Relaxed structures from a DFT study of one W atom on free-standing monolayer 1T-HfS2 with one S vacancy in the upper face

They can include metastable forms and reference structures, such as a clean host or a free molecule. Learned potentials proposed many of the starting structures, and made any amorphous part.

A slab (Hf16S31W, net moment 2 μB), relaxed in r2SCAN+rVV10:
48
Lattice="14.5334 0 0 -7.2667 12.5863 0 0 0 17" pbc="T T F"
S 5.329 11.469 6.698
S 0.051 2.102 7.027
S 10.803 2.152 6.997
S 7.263 8.282 6.998
S -5.422 11.581 7.028
S 3.714 2.146 7.088
S 7.24 2.104 7.139
S 5.441 5.22 7.139
S -1.817 5.253 7.137
S 9.09 5.25 7.139
S -3.628 8.389 7.138
S 3.608 8.387 7.115
S 1.799 11.52 7.115
S 1.849 5.25 7.163
S -0.003 8.391 7.17
S -1.797 11.565 7.164
Hf 12.699 0.921 8.196
Hf 7.145 10.54 8.197
Hf 1.95 1.127 8.357
Hf 9.121 1.048 8.475
Hf -0.017 4.18 8.537
Hf 5.467 7.378 8.475
Hf -3.657 10.484 8.537
Hf 5.51 1.034 8.636
Hf 7.286 4.208 8.588
Hf 10.907 4.167 8.561
Hf 3.648 4.257 8.635
Hf -1.815 7.345 8.614
Hf 1.839 7.373 8.581
Hf 9.061 7.365 8.562
Hf 0.037 10.496 8.581
Hf 3.732 10.548 8.554
S 12.754 2.959 9.869
S 8.939 9.568 9.869
S 3.543 0.028 9.957
S 7.305 0.011 10.026
S 10.948 0.107 9.954
S 1.794 3.057 9.956
S 9.099 3.128 9.994
S 5.464 3.157 10.037
S 0.004 6.26 10.004
S 3.66 6.323 10.026
S 7.257 6.319 9.995
S 10.878 6.282 9.998
S 5.565 9.43 9.954
S -1.845 9.462 10.005
S 1.891 9.484 10.01
W 5.778 11.729 10.302

A slab (Hf16S31W), relaxed in r2SCAN+rVV10:
48
Lattice="14.5334 0 0 -7.2667 12.5863 0 0 0 17" pbc="T T F"
S 0.01 2.232 6.699
S 3.737 2.152 6.999
S 10.816 2.152 6.999
S -5.464 11.486 7.027
S 5.483 11.486 7.027
S 7.276 2.085 7.141
S -1.8 5.265 7.115
S 1.82 5.264 7.114
S 5.478 5.259 7.142
S 9.075 5.259 7.142
S 7.276 8.293 7.091
S -1.801 11.531 7.138
S 1.82 11.53 7.138
S -3.637 8.356 7.164
S 0.01 8.391 7.169
S 3.657 8.356 7.164
Hf 1.723 1.123 8.197
Hf 12.83 1.123 8.196
Hf 7.276 10.331 8.36
Hf 3.622 4.159 8.477
Hf 10.931 4.16 8.477
Hf -3.63 10.507 8.537
Hf 3.649 10.506 8.537
Hf 5.43 1.053 8.563
Hf 9.123 1.053 8.563
Hf 0.01 4.077 8.553
Hf 7.276 4.168 8.59
Hf -1.794 7.303 8.58
Hf 1.813 7.303 8.58
Hf 5.416 7.293 8.637
Hf 9.136 7.294 8.637
Hf 0.009 10.482 8.614
S 3.46 0.057 9.869
S 11.094 0.057 9.869
S 7.277 0.02 9.999
S 1.891 3.048 9.955
S 12.662 3.047 9.954
S 5.434 3.138 9.997
S 9.12 3.137 9.996
S 0.01 6.202 10.009
S 3.631 6.251 10.027
S 7.276 6.271 10.04
S 10.922 6.251 10.027
S -1.839 9.449 10.004
S 1.858 9.449 10.003
S 5.527 9.5 9.958
S 9.025 9.5 9.959
W 0.01 1.709 10.301

A slab (Hf16S31W), relaxed in r2SCAN+rVV10:
48
Lattice="14.5334 0 0 -7.2667 12.5863 0 0 0 17" pbc="T T F"
S -5.358 11.484 6.698
S -0.08 2.117 7.027
S 3.702 2.166 6.997
S 7.242 8.297 6.998
S 5.394 11.597 7.027
S 7.265 2.12 7.14
S 10.791 2.161 7.089
S 9.063 5.235 7.14
S 1.789 5.267 7.137
S 5.415 5.265 7.139
S -3.637 8.401 7.114
S 3.6 8.403 7.136
S -1.827 11.535 7.113
S -1.878 5.264 7.163
S -0.025 8.405 7.168
S 1.769 11.58 7.162
Hf 1.806 0.935 8.197
Hf 7.359 10.555 8.197
Hf 12.555 1.142 8.358
Hf 5.384 1.063 8.475
Hf -0.012 4.195 8.536
Hf 9.038 7.392 8.476
Hf 3.628 10.499 8.536
Hf 8.996 1.049 8.635
Hf 3.598 4.182 8.561
Hf 7.219 4.223 8.588
Hf 10.856 4.271 8.636
Hf -1.868 7.387 8.579
Hf 1.786 7.359 8.612
Hf 5.444 7.379 8.561
Hf -0.065 10.51 8.579
Hf -3.76 10.562 8.551
S 1.75 2.974 9.869
S 5.566 9.583 9.869
S 7.2 0.025 10.025
S 10.961 0.042 9.957
S 3.558 0.121 9.953
S 5.405 3.142 9.995
S 12.71 3.072 9.957
S 9.04 3.171 10.038
S -0.032 6.275 10.003
S 3.626 6.297 9.997
S 7.248 6.334 9.995
S 10.845 6.339 10.026
S 8.941 9.446 9.953
S -1.919 9.499 10.008
S 1.816 9.476 10.003
W -5.806 11.744 10.302

A slab (Hf16S31W), relaxed in r2SCAN+rVV10:
48
Lattice="14.5334 0 0 -7.2667 12.5863 0 0 0 17" pbc="T T F"
W 14.522 0.006 6.776
S 10.796 2.157 7.127
S 0.017 2.286 7.09
S -5.281 11.44 7.064
S 5.296 11.43 7.091
S 3.698 2.144 7.184
S 7.259 8.309 7.18
S 7.254 2.113 7.307
S 5.452 5.243 7.321
S 9.064 5.247 7.306
S -1.826 5.282 7.29
S 1.831 5.272 7.307
S -3.622 8.357 7.3
S 0.004 8.389 7.33
S 3.616 8.365 7.305
S -1.782 11.545 7.301
S 1.78 11.527 7.289
Hf 12.569 1.133 8.419
Hf 1.942 1.127 8.502
Hf 7.261 10.34 8.496
Hf 5.48 1.043 8.748
Hf 9.057 1.038 8.725
Hf 0.008 4.212 8.738
Hf 10.895 4.223 8.724
Hf 9.103 7.32 8.747
Hf -3.613 10.479 8.713
Hf 3.624 10.475 8.738
Hf 3.634 4.228 8.757
Hf 7.266 4.196 8.786
Hf -1.819 7.333 8.754
Hf 1.813 7.346 8.769
Hf 5.422 7.327 8.756
Hf 0.007 10.494 8.755
S 3.535 0.024 10.093
S 11.001 0.044 10.064
S 12.729 3.037 10.062
S 1.794 3.05 10.116
S 5.523 9.508 10.114
S 9.013 9.513 10.089
S 7.271 0.014 10.209
S 5.434 3.137 10.185
S 9.104 3.135 10.169
S -0.005 6.266 10.2
S 3.637 6.292 10.224
S 7.267 6.312 10.185
S 10.889 6.282 10.208
S -1.843 9.455 10.18
S 1.838 9.458 10.201

A slab (Hf16S31W), relaxed in r2SCAN+rVV10:
48
Lattice="14.5334 0 0 -7.2667 12.5863 0 0 0 17" pbc="T T F"
W 5.411 9.35 6.657
S 3.787 2.183 7.239
S 10.756 2.163 7.231
S 7.378 8.218 7.164
S 3.468 8.297 7.276
S 5.514 11.602 7.284
S 0.012 2.035 7.408
S 7.278 2.108 7.402
S -1.83 5.247 7.395
S 1.816 5.235 7.391
S 5.471 5.242 7.364
S 9.093 5.217 7.381
S -3.635 8.397 7.386
S -0.016 8.382 7.384
S -1.828 11.535 7.411
S 1.821 11.521 7.374
S -5.57 11.569 7.504
Hf 12.459 1.183 8.53
Hf 2.091 1.225 8.559
Hf 5.436 7.401 8.747
Hf 7.205 10.173 8.666
Hf 5.531 1.045 8.847
Hf 9.029 1.007 8.841
Hf 0.016 4.212 8.799
Hf -1.824 7.356 8.824
Hf 3.714 10.429 8.784
Hf -3.646 10.476 8.846
Hf 0.027 10.463 8.808
Hf 7.269 4.228 8.869
Hf 3.686 4.318 8.851
Hf 10.858 4.266 8.863
Hf 9.077 7.322 8.853
Hf 1.809 7.367 8.877
S 10.996 0.028 10.16
S 3.572 0.06 10.195
S 12.71 3.034 10.167
S 1.835 3.08 10.188
S 9.032 9.433 10.245
S 9.091 3.131 10.265
S 5.448 3.156 10.269
S -3.639 6.304 10.304
S -0.019 6.271 10.267
S 3.641 6.328 10.293
S 7.24 6.316 10.257
S -1.829 9.447 10.269
S 1.828 9.46 10.274
S 5.476 9.466 10.343
S 0.01 12.569 10.31

A slab (Hf16S31W), relaxed in r2SCAN+rVV10:
48
Lattice="14.5334 0 0 -7.2667 12.5863 0 0 0 17" pbc="T T F"
W 14.53 0.002 6.793
S -0.003 2.296 7.095
S -5.282 11.441 7.093
S 5.277 11.441 7.094
S 3.728 2.155 7.181
S 10.801 2.155 7.182
S 7.265 8.28 7.181
S 7.265 2.109 7.324
S 5.457 5.24 7.324
S 9.073 5.24 7.324
S -1.846 5.281 7.304
S 1.842 5.281 7.304
S -3.618 8.351 7.304
S -0.002 8.392 7.346
S 3.614 8.351 7.304
S -1.775 11.544 7.304
S 1.77 11.544 7.304
Hf 1.946 1.125 8.469
Hf 12.584 1.125 8.471
Hf 7.265 10.338 8.468
Hf -0.002 4.184 8.702
Hf -3.647 10.496 8.703
Hf 3.643 10.496 8.702
Hf 5.469 1.03 8.751
Hf 9.06 1.03 8.752
Hf 3.624 4.225 8.751
Hf 7.265 4.197 8.803
Hf 10.905 4.225 8.752
Hf -1.813 7.346 8.779
Hf 1.809 7.346 8.78
Hf 5.42 7.335 8.75
Hf 9.109 7.335 8.751
Hf -0.002 10.483 8.779
S 3.531 0.04 10.1
S 10.999 0.039 10.101
S 1.798 3.041 10.1
S 12.732 3.042 10.101
S 5.532 9.509 10.1
S 8.997 9.508 10.1
S 7.264 0.015 10.207
S 5.428 3.137 10.189
S 9.101 3.136 10.19
S -0.002 6.257 10.191
S 3.644 6.287 10.206
S 7.264 6.317 10.189
S 10.886 6.288 10.206
S -1.851 9.46 10.19
S 1.847 9.459 10.191

A slab (Hf16S31W, net moment 2 μB), relaxed in r2SCAN+rVV10:
48
Lattice="14.5334 0 0 -7.2667 12.5863 0 0 0 17" pbc="T T F"
S 0.445 2.341 6.696
S 10.5 2.167 6.954
S -5.298 11.584 7.047
S 5.421 11.462 7.104
Hf 12.816 1.361 7.222
S -1.845 5.169 7.206
S 7.253 8.213 7.206
S -3.636 8.339 7.234
S 9.009 5.211 7.286
S 1.927 5.308 7.281
S 0.029 8.391 7.306
S -1.783 11.576 7.302
S 1.75 11.584 7.279
S 3.621 2.137 7.372
S 7.174 2.143 7.401
S 5.44 5.316 7.433
S 3.639 8.401 7.363
Hf 7.456 10.471 8.306
Hf 0.09 4.207 8.513
Hf 1.517 0.979 8.596
Hf 10.809 4.113 8.572
Hf -1.821 7.299 8.643
Hf 9.093 7.327 8.73
Hf -3.602 10.492 8.65
Hf 3.574 10.609 8.704
Hf 9.044 1 8.798
Hf 5.361 1.069 8.794
Hf 3.634 4.191 8.801
Hf 7.216 4.187 8.841
Hf 1.859 7.399 8.805
Hf 5.48 7.451 8.826
Hf -0.027 10.473 8.765
W 5.768 12.436 9.375
S 12.878 2.422 9.469
S -5.472 9.488 10.014
S 5.63 9.894 10.02
S 1.678 3.063 10.074
S -0.038 6.166 10.07
S 10.934 6.169 10.076
S -1.861 9.385 10.121
S -3.843 12.568 10.06
S 9.157 3.171 10.174
S 3.643 6.347 10.248
S 7.287 6.365 10.24
S 1.8 9.468 10.207
S -0.058 12.572 10.207
S 5.417 3.151 10.285
S 3.47 12.564 10.304

A slab (Hf16S31W), relaxed in r2SCAN+rVV10:
48
Lattice="14.5334 0 0 -7.2667 12.5863 0 0 0 17" pbc="T T F"
S 10.274 2.271 6.809
Hf 12.598 2.77 6.793
S 5.511 11.414 6.89
S 0.282 1.899 7.017
S -1.815 5.225 7.132
S 1.908 5.186 7.152
S 8.919 5.305 7.193
S 3.658 8.31 7.15
S 7.279 8.333 7.166
S 0.002 8.353 7.209
S -5.299 11.452 7.192
S 1.784 11.524 7.162
S 3.663 2.032 7.301
S 7.12 2.073 7.308
S 5.436 5.196 7.275
S -3.635 8.34 7.267
S -1.809 11.52 7.313
Hf 7.283 10.475 8.449
W 13.114 0.579 8.466
Hf 3.719 10.552 8.46
Hf 1.847 0.949 8.636
Hf 9.049 1.041 8.598
Hf 0.183 4.177 8.58
Hf 10.672 4.225 8.556
Hf 1.855 7.368 8.624
Hf 3.651 4.148 8.728
Hf -1.8 7.253 8.67
Hf 9.066 7.346 8.721
Hf 5.447 7.351 8.656
Hf -3.606 10.418 8.722
Hf 0.035 10.428 8.671
Hf 5.448 0.98 8.813
Hf 7.204 4.183 8.759
S 12.698 2.837 9.36
S 11.164 0.061 9.805
S 1.93 9.441 10.014
S 5.498 9.515 9.984
S 1.804 3.06 10.115
S 9.071 3.102 10.115
S 0.05 6.186 10.051
S 10.877 6.232 10.087
S 3.63 6.299 10.098
S 7.229 6.299 10.145
S -1.763 9.349 10.11
S 8.988 9.474 10.078
S 0.078 12.533 10.136
S 5.423 3.119 10.207
S -3.712 12.511 10.198

A slab (Hf16S31W), relaxed in r2SCAN+rVV10:
48
Lattice="14.5334 0 0 -7.2667 12.5863 0 0 0 17" pbc="T T F"
S 5.622 10.64 6.591
S 10.357 2.617 6.823
S 1.813 11.504 7.026
S 0.18 2.13 7.175
S 3.639 8.127 7.196
S -5.622 11.536 7.236
S -1.866 11.555 7.217
S 7.162 2.152 7.296
S -0.021 8.286 7.266
S 3.628 2.09 7.36
S 5.423 5.118 7.434
S 7.309 8.077 7.35
S -3.707 8.301 7.365
S -1.831 5.065 7.521
S 1.764 5.157 7.474
S 8.992 5.309 7.491
W 6.481 12.504 7.672
Hf 12.432 2.325 7.972
Hf 3.833 10.458 8.267
Hf 9.205 1.069 8.359
Hf -3.679 10.466 8.638
Hf 0.063 10.486 8.552
Hf 1.886 1.031 8.707
Hf 1.853 7.427 8.745
Hf 7.255 10.159 8.702
Hf 5.515 0.967 8.768
Hf 5.413 7.235 8.824
Hf -1.863 7.391 8.755
Hf 7.246 4.128 8.932
Hf 3.655 4.154 8.898
S 11.681 0.213 9.004
Hf 8.991 7.309 9.018
Hf 0.093 4.392 9.117
Hf 10.669 4.431 9.068
S 1.949 9.575 9.969
S 0.182 12.557 9.997
S -1.798 9.513 10.066
S 5.341 9.454 10.081
S -3.663 12.524 10.143
S 9.075 2.914 10.203
S 12.657 3.186 10.244
S 1.769 2.978 10.31
S 5.419 3.03 10.315
S 3.579 6.271 10.274
S 0.008 6.458 10.328
S -5.427 9.53 10.262
S 7.162 6.239 10.382
S -3.584 6.451 10.409

A slab (Hf16S31W), relaxed in r2SCAN+rVV10:
48
Lattice="14.5334 0 0 -7.2667 12.5863 0 0 0 17" pbc="T T F"
S -0.126 2.077 6.567
S 10.634 2.276 6.578
S 5.457 11.258 6.629
S 1.696 11.484 6.725
S 7.243 2.197 6.837
S 1.873 5.189 6.756
S -1.976 5.302 6.771
S 3.64 8.268 6.807
S -0.085 8.364 6.811
S 5.49 5.255 6.931
S 9 5.308 7.011
S 7.289 8.464 7.03
S -2.008 11.488 7.047
S 3.695 2.024 7.092
S -3.759 8.565 7.121
Hf 12.45 0.893 7.617
Hf -0.073 4.119 7.984
Hf 3.51 10.42 8.094
S -5.657 12.239 8.131
Hf 9.113 1.02 8.155
Hf 1.702 7.283 8.218
Hf 5.754 1.004 8.317
Hf 10.925 4.108 8.287
Hf 3.653 4.303 8.258
Hf -1.895 7.3 8.302
Hf -0.064 10.413 8.284
Hf 5.405 7.353 8.375
Hf 7.103 10.494 8.421
Hf 7.307 4.221 8.456
Hf 9.087 7.355 8.525
Hf -3.681 10.588 8.795
W 0.189 1.517 8.899
Hf 2.943 1.341 9.302
S 3.688 12.549 9.441
S 12.759 2.84 9.474
S -0.043 6.207 9.62
S 1.818 9.384 9.639
S 9.098 3.046 9.748
S 0.199 12.511 9.723
S 5.294 3.045 9.821
S 10.928 6.204 9.806
S 3.561 6.311 9.753
S -1.737 9.34 9.847
S 5.318 9.516 9.781
S 1.625 3.317 9.882
S 7.167 6.271 9.883
S 8.903 9.421 9.965
S -2.959 12.313 10.433

A slab (Hf16S31W), relaxed in r2SCAN+rVV10:
48
Lattice="14.5334 0 0 -7.2667 12.5863 0 0 0 17" pbc="T T F"
S 5.33 11.492 6.698
S 0.051 2.125 7.027
S 10.802 2.175 6.998
S 7.263 8.304 6.999
S -5.423 11.605 7.027
S 7.24 2.129 7.14
S 3.714 2.169 7.09
S 5.442 5.244 7.141
S -1.818 5.275 7.137
S 9.09 5.273 7.14
S -3.629 8.411 7.137
S 3.608 8.408 7.114
S 1.798 11.543 7.113
S 1.849 5.272 7.163
S -0.004 8.413 7.168
S -1.798 11.589 7.163
Hf 12.699 0.943 8.197
Hf 7.146 10.562 8.197
Hf 1.95 1.15 8.358
Hf 9.12 1.071 8.475
Hf -0.017 4.203 8.536
Hf 5.466 7.401 8.477
Hf -3.656 10.507 8.536
Hf 5.509 1.057 8.636
Hf 7.286 4.231 8.591
Hf 10.907 4.19 8.562
Hf 3.649 4.28 8.637
Hf -1.815 7.368 8.613
Hf 1.839 7.395 8.58
Hf 9.061 7.388 8.563
Hf 0.036 10.518 8.579
Hf 3.732 10.57 8.551
S 12.755 2.982 9.869
S 8.939 9.592 9.869
S 7.305 0.033 10.026
S 3.543 0.051 9.957
S 10.947 0.128 9.954
S 1.794 3.08 9.957
S 5.464 3.179 10.039
S 9.1 3.15 9.996
S 0.003 6.283 10.003
S 3.659 6.347 10.027
S 7.257 6.343 9.997
S 10.879 6.305 9.998
S -1.845 9.485 10.003
S 1.89 9.507 10.008
S 5.563 9.455 9.954
W 5.779 11.754 10.302

A slab (Hf16S31W, net moment 2 μB), relaxed in r2SCAN+rVV10:
48
Lattice="14.5334 0 0 -7.2667 12.5863 0 0 0 17" pbc="T T F"
S -0.237 2.436 6.518
S 5.212 11.299 6.592
S 10.712 2.236 6.779
S -5.35 11.384 6.771
S 8.84 5.361 6.888
S 7.215 8.361 6.865
S 1.641 11.53 6.945
S 3.495 8.303 6.993
S 7.076 2.129 7.112
S 5.354 5.228 7.119
S -3.642 8.446 7.105
S -0.073 8.362 7.099
S 1.866 5.155 7.179
S -1.9 11.636 7.178
S -1.782 5.12 7.258
S 3.36 1.998 7.644
W 0.949 0.731 7.666
Hf 12.683 0.906 7.702
Hf 10.579 4.349 8.125
Hf 7.165 10.581 8.074
Hf 9.063 1.056 8.327
Hf 3.529 10.48 8.291
Hf 5.383 7.413 8.429
Hf 8.982 7.492 8.428
Hf 0.151 3.913 8.514
Hf -0.083 10.47 8.516
Hf 7.129 4.238 8.559
Hf -1.893 7.31 8.569
Hf 1.714 7.334 8.574
Hf -3.749 10.58 8.559
Hf 5.471 1.044 8.707
Hf 3.594 4.287 8.733
S 11.043 0.097 9.537
S -0.416 1.589 9.626
S 5.459 9.627 9.709
Hf 2.149 1.409 9.822
S 9.157 3.184 9.781
S 10.726 6.239 9.823
S 8.852 9.562 9.815
S -0.078 6.193 9.916
S 7.202 6.385 9.889
S -1.879 9.418 9.949
S 1.809 9.493 9.889
S 7.396 0.007 9.95
S 3.662 6.503 9.998
S 5.505 3.196 10.118
S -3.374 12.363 10.376
S 1.897 3.744 10.482

A slab (Hf16S31W), relaxed in r2SCAN+rVV10:
48
Lattice="14.5334 0 0 -7.2667 12.5863 0 0 0 17" pbc="T T F"
W -0.002 0.004 6.772
S 3.727 2.159 7.129
S -0.03 2.283 7.098
S -5.308 11.428 7.093
S 5.267 11.44 7.073
S 10.821 2.144 7.186
S 7.261 8.311 7.188
S 7.268 2.113 7.311
S 5.458 5.249 7.313
S 9.068 5.243 7.327
S -1.845 5.271 7.309
S 1.814 5.282 7.294
S -3.631 8.363 7.31
S -0.017 8.387 7.333
S 3.609 8.357 7.307
S -1.79 11.526 7.293
S 1.77 11.543 7.306
Hf 1.951 1.133 8.417
Hf 12.58 1.128 8.501
Hf 7.26 10.342 8.504
Hf 5.465 1.038 8.725
Hf -0.021 4.205 8.738
Hf 3.624 4.223 8.727
Hf -3.64 10.475 8.739
Hf 3.601 10.476 8.718
Hf 9.042 1.041 8.753
Hf 7.254 4.195 8.791
Hf 10.888 4.227 8.761
Hf -1.824 7.343 8.773
Hf 1.804 7.331 8.761
Hf 5.416 7.321 8.756
Hf 9.098 7.325 8.762
Hf -0.02 10.494 8.76
S 3.519 0.044 10.063
S 10.986 0.024 10.094
S 1.791 3.035 10.065
S 12.725 3.051 10.12
S 5.508 9.512 10.096
S 9 9.506 10.12
S 7.248 0.013 10.212
S 5.416 3.133 10.172
S 9.087 3.136 10.189
S -0.01 6.264 10.204
S 3.63 6.28 10.214
S 7.254 6.311 10.19
S 10.883 6.29 10.228
S -1.852 9.456 10.202
S 1.829 9.454 10.186

A slab (Hf16S31W, net moment 4 μB), relaxed in r2SCAN+rVV10:
48
Lattice="14.5334 0 0 -7.2667 12.5863 0 0 0 17" pbc="T T F"
W 0.002 0.006 6.778
S 3.727 2.157 7.128
S -0.026 2.285 7.089
S -5.305 11.429 7.088
S 5.271 11.439 7.06
S 10.824 2.144 7.181
S 7.265 8.309 7.18
S 7.269 2.112 7.305
S 5.46 5.247 7.305
S 9.072 5.242 7.319
S -1.84 5.271 7.304
S 1.817 5.28 7.288
S -3.625 8.365 7.304
S -0.014 8.388 7.328
S 3.614 8.357 7.298
S -1.789 11.527 7.288
S 1.773 11.545 7.298
Hf 1.955 1.133 8.421
Hf 12.581 1.127 8.499
Hf 7.262 10.34 8.498
Hf 5.468 1.039 8.724
Hf 9.045 1.043 8.746
Hf -0.017 4.212 8.737
Hf 3.629 4.223 8.724
Hf 5.421 7.319 8.745
Hf -3.632 10.473 8.737
Hf 3.603 10.476 8.711
Hf 7.258 4.195 8.782
Hf 10.891 4.228 8.755
Hf -1.822 7.344 8.768
Hf 1.809 7.333 8.752
Hf 9.102 7.325 8.754
Hf -0.016 10.494 8.752
S 3.523 0.043 10.063
S 10.99 0.023 10.089
S 1.795 3.037 10.063
S 12.73 3.05 10.114
S 5.511 9.513 10.088
S 9.002 9.507 10.114
S 7.253 0.013 10.207
S 5.421 3.135 10.168
S 9.09 3.137 10.183
S -0.004 6.267 10.199
S 3.634 6.283 10.207
S 7.257 6.311 10.183
S 10.888 6.291 10.222
S -1.846 9.457 10.199
S 1.833 9.454 10.179

A slab (Hf16S31W, net moment 2 μB), relaxed in r2SCAN+rVV10:
48
Lattice="14.5334 0 0 -7.2667 12.5863 0 0 0 17" pbc="T T F"
S 0.058 2.708 6.298
S 5.193 11.123 6.92
S 10.485 2.175 6.968
S -1.771 5.258 7.279
S 3.618 8.217 7.348
S 7.29 8.342 7.302
S 1.641 11.507 7.317
S 2.131 5.248 7.399
S 9.063 5.27 7.397
S -0.003 8.385 7.393
S 7.117 2.14 7.518
S 5.539 5.236 7.526
S -3.653 8.513 7.459
S -1.922 11.635 7.571
S 3.703 2.165 7.71
S -5.569 11.974 7.818
Hf 12.084 0.678 8.023
W 0.147 1.235 7.951
Hf 0.232 4.058 8.483
Hf 10.954 4.078 8.542
Hf 7.082 10.454 8.509
Hf 3.452 10.308 8.645
Hf 8.892 0.986 8.791
Hf -1.826 7.271 8.787
Hf 1.763 7.275 8.865
Hf 5.478 7.348 8.872
Hf 9.145 7.378 8.875
Hf -0.104 10.437 8.851
Hf 7.355 4.224 8.981
Hf -3.662 10.546 9.031
Hf 3.777 4.302 9.094
Hf 5.491 1.086 9.161
Hf 2.245 1.383 9.505
S 13.063 2.469 9.483
S 3.649 12.493 9.982
S -0.032 6.136 10.141
S 5.435 9.593 10.145
S 9.299 3.086 10.197
S 10.932 6.147 10.167
S 1.789 9.399 10.249
S 8.858 9.516 10.194
S 7.31 6.36 10.332
S -1.854 9.357 10.322
S 3.688 6.458 10.392
S 0.097 12.501 10.403
S 5.614 3.222 10.531
S 1.87 3.519 10.547
S -3.452 12.458 10.702

A slab (Hf16S31W, net moment 4 μB), relaxed in r2SCAN+rVV10:
48
Lattice="14.5334 0 0 -7.2667 12.5863 0 0 0 17" pbc="T T F"
W -0.001 0.003 6.78
S 0.001 2.309 7.056
S 7.266 8.284 7.126
S -5.28 11.469 7.088
S 5.279 11.469 7.087
S 3.705 2.142 7.18
S 10.827 2.143 7.18
S 7.265 2.111 7.316
S 5.455 5.237 7.303
S 9.076 5.237 7.304
S -1.841 5.28 7.298
S 1.838 5.281 7.298
S -3.608 8.375 7.286
S -0.001 8.407 7.327
S 3.605 8.374 7.285
S -1.787 11.546 7.303
S 1.784 11.546 7.301
Hf 7.265 10.329 8.42
Hf 1.946 1.129 8.5
Hf 12.585 1.128 8.5
Hf -0.001 4.234 8.714
Hf 3.642 4.234 8.744
Hf 10.89 4.234 8.745
Hf 5.427 7.334 8.722
Hf 9.104 7.334 8.723
Hf -3.615 10.498 8.735
Hf 3.614 10.499 8.733
Hf 5.477 1.043 8.753
Hf 9.054 1.044 8.751
Hf 7.265 4.205 8.781
Hf -1.828 7.357 8.751
Hf 1.825 7.357 8.751
Hf 0 10.495 8.766
S 3.539 0.039 10.114
S 10.992 0.038 10.113
S 1.786 3.06 10.089
S 12.745 3.059 10.089
S 5.536 9.516 10.06
S 8.994 9.516 10.061
S 7.266 0.014 10.22
S 5.433 3.148 10.182
S 9.098 3.148 10.182
S -0.001 6.276 10.179
S 3.646 6.301 10.205
S 7.265 6.326 10.167
S 10.885 6.3 10.206
S -1.843 9.459 10.198
S 1.842 9.46 10.197
